Relaxed structures from a DFT study of gaseous Bi(NMe2)3; name: tris(dimethylamido)bismuth

They can include metastable forms and fragments. An ion may have rearranged or come apart. Learned potentials proposed many of the starting structures.

The neutral form of Bi(NMe2)3 (1 Bi, 6 C, 18 H and 3 N atoms, singlet), relaxed in ωB97X-D3(BJ):
28
pbc="F F F"
Bi 1.162 0.169 0.618
C 1.578 -1.49 -1.876
N 0.779 -1.476 -0.663
C 0.762 -2.765 0.005
H 2.625 -1.828 -1.713
H 1.607 -0.484 -2.322
H 1.129 -2.175 -2.619
H 0.191 -2.698 0.943
H 0.269 -3.52 -0.637
H 1.776 -3.154 0.243
C 0.78 2.925 -0.596
N 0.544 1.525 -0.882
C -0.666 1.295 -1.643
H 1.694 3.049 0.011
H -0.056 3.409 -0.048
H 0.932 3.499 -1.531
H -0.586 1.754 -2.648
H -1.568 1.722 -1.157
H -0.827 0.215 -1.776
C -1.841 -0.541 1.067
N -0.588 -0.245 1.73
C -0.754 0.522 2.946
H -2.471 -1.194 1.702
H -2.433 0.37 0.84
H -1.65 -1.07 0.121
H 0.227 0.75 3.399
H -1.284 1.486 2.79
H -1.332 -0.049 3.698

The cation of Bi(NMe2)3 (1 Bi, 6 C, 18 H and 3 N atoms, charge +1, doublet), relaxed in ωB97X-D3(BJ):
28
pbc="F F F"
Bi 1.232 0.081 0.781
C 1.705 -1.406 -1.783
N 0.821 -1.405 -0.621
C 0.552 -2.75 -0.112
H 2.678 -1.898 -1.595
H 1.903 -0.376 -2.124
H 1.222 -1.939 -2.62
H -0.036 -2.703 0.816
H -0.039 -3.315 -0.854
H 1.475 -3.324 0.089
C 0.734 2.992 -0.751
N 0.398 1.596 -0.822
C -0.657 1.23 -1.724
H 1.49 3.177 0.025
H -0.168 3.596 -0.545
H 1.13 3.325 -1.729
H -0.506 1.704 -2.71
H -1.618 1.606 -1.323
H -0.707 0.137 -1.815
C -1.79 -0.587 1.179
N -0.552 -0.106 1.767
C -0.696 0.508 3.079
H -2.235 -1.383 1.8
H -2.533 0.229 1.095
H -1.607 -0.998 0.177
H 0.276 0.871 3.452
H -1.394 1.364 3.056
H -1.079 -0.223 3.813

The anion of Bi(NMe2)3 (1 Bi, 6 C, 18 H and 3 N atoms, charge -1, doublet), relaxed in ωB97X-D3(BJ):
28
pbc="F F F"
Bi 0.217 -1.038 0.196
C -3.028 -1.364 -0.355
N -1.757 -1.266 -1.008
C -1.884 -0.846 -2.37
H -2.897 -1.648 0.706
H -3.621 -0.413 -0.363
H -3.691 -2.136 -0.819
H -2.486 -1.559 -2.987
H -2.381 0.151 -2.498
H -0.888 -0.768 -2.843
C -1.54 1.557 0.365
N -0.231 1.04 0.67
C 0.214 1.466 1.976
H -1.872 1.211 -0.623
H -1.525 2.669 0.355
H -2.322 1.257 1.102
H -0.49 1.177 2.794
H 1.197 1.024 2.199
H 0.314 2.573 2.02
C 2.943 0.795 -0.091
N 2.42 -0.359 0.586
C 3.312 -1.477 0.479
H 3.871 1.187 0.391
H 2.193 1.604 -0.089
H 3.213 0.597 -1.159
H 2.844 -2.388 0.9
H 3.611 -1.722 -0.573
H 4.265 -1.323 1.038
